Relaxed surfaces of PtCd23Se24 (P-1)

Miller indices refer to the conventional cell with roughly a = 10.7 Å, b = 10.7 Å, c = 12.3 Å, alpha = 71.4°, beta = 105.5°, gamma = 69.7°. A slab's termination, or an adsorbate's site, needn't be the most stable one. Unless it was free, the lattice is the bulk crystal's, which may come from another functional.

A (110) slab (46 Cd, 2 Pt and 48 Se atoms), relaxed in r2SCAN with the first 51 atoms held:
96
Lattice="12.054 0 0 6.0476 10.5943 0 0 0 32.067" pbc="T T F"
Cd 13.33 3.088 11.773
Cd 11.367 6.586 11.831
Cd 9.363 10.115 11.781
Se 0.466 0.398 11.984
Se 10.633 3.945 12.332
Se 8.677 7.395 12.391
Cd 7.976 4.678 12.691
Cd 6.049 8.265 12.837
Cd 10.059 1.158 12.925
Se 15.507 8.991 13.447
Se 7.501 1.991 13.482
Se 5.506 5.432 13.607
Cd 12.746 9.828 13.948
Cd 4.695 2.77 13.971
Cd 14.745 6.306 13.993
Se 3.884 0.108 14.334
Se 13.943 3.549 14.459
Se 11.985 7.143 14.494
Cd 11.384 4.382 15.017
Cd 9.388 7.869 15.104
Cd 1.414 0.863 15.25
Se 10.811 1.595 15.609
Se 6.76 8.74 15.55
Se 8.924 5.143 15.957
Cd 16.124 9.548 16.11
Cd 8.114 2.452 16.168
Cd 6.075 6.02 16.16
Se 13.455 10.092 16.573
Se 5.397 2.971 16.684
Se 15.351 6.505 16.675
Cd 2.829 3.94 17.217
Cd 12.734 7.526 17.234
Cd 4.77 0.502 17.292
Se 10.035 8.679 17.792
Se 1.891 1.544 17.922
Se 11.782 5.044 17.996
Cd 11.369 2.19 18.344
Pt 9.39 5.54 18.354
Cd 7.411 8.891 18.365
Se 6.998 6.037 18.712
Se 16.889 9.537 18.786
Se 8.744 2.402 18.916
Cd 14.009 10.578 19.417
Cd 6.045 3.555 19.474
Cd 15.95 7.141 19.491
Se 3.429 4.576 20.033
Se 13.382 8.11 20.025
Se 5.325 0.988 20.135
Cd 12.705 5.061 20.549
Cd 10.666 8.629 20.54
Cd 2.656 1.532 20.599
Se 11.184 0.133 7.166
Se 3.95 4.045 7.394
Cd 8.589 0.315 7.623
Se 6.01 0.67 7.72
Se 14.178 7.844 7.85
Cd 16.756 8.441 8.211
Cd 3.206 1.85 8.503
Cd 13.96 5.333 8.539
Cd 11.731 8.833 8.569
Se 10.506 6.577 9.033
Se 12.631 3.165 9.083
Se 8.247 10.126 9.177
Pt 11.859 0.138 9.609
Cd 10.196 3.781 9.593
Cd 8.144 7.363 9.635
Cd 5.023 4.579 9.702
Se 7.637 3.854 10.033
Se 5.61 7.092 10.19
Se 9.508 0.415 10.251
Cd 6.492 1.469 10.335
Cd 14.583 8.525 10.674
Se 4.051 2.572 11.26
Se 12.045 9.596 11.331
Se 14.014 6.036 11.403
Se 9.719 6.013 20.81
Se 11.889 2.438 21.052
Cd 7.153 6.898 21.257
Se 7.654 9.56 21.309
Cd 17.146 10.439 21.349
Cd 9.494 3.441 21.909
Cd 6.701 0.839 22.495
Se 6.824 3.525 22.551
Cd 4.052 4.359 22.642
Cd 14.226 8.124 22.647
Se 5.05 6.829 22.893
Se 13.319 5.713 23.131
Se 11.486 9.181 23.122
Se 15.214 10.472 23.066
Se 2.985 1.953 23.376
Cd 8.962 9.615 23.637
Cd 12.673 2.94 23.705
Cd 10.833 6.142 24.027
Cd 7.212 5.684 24.064
Se 10.319 3.557 24.492
Se 8.791 7.379 25.129
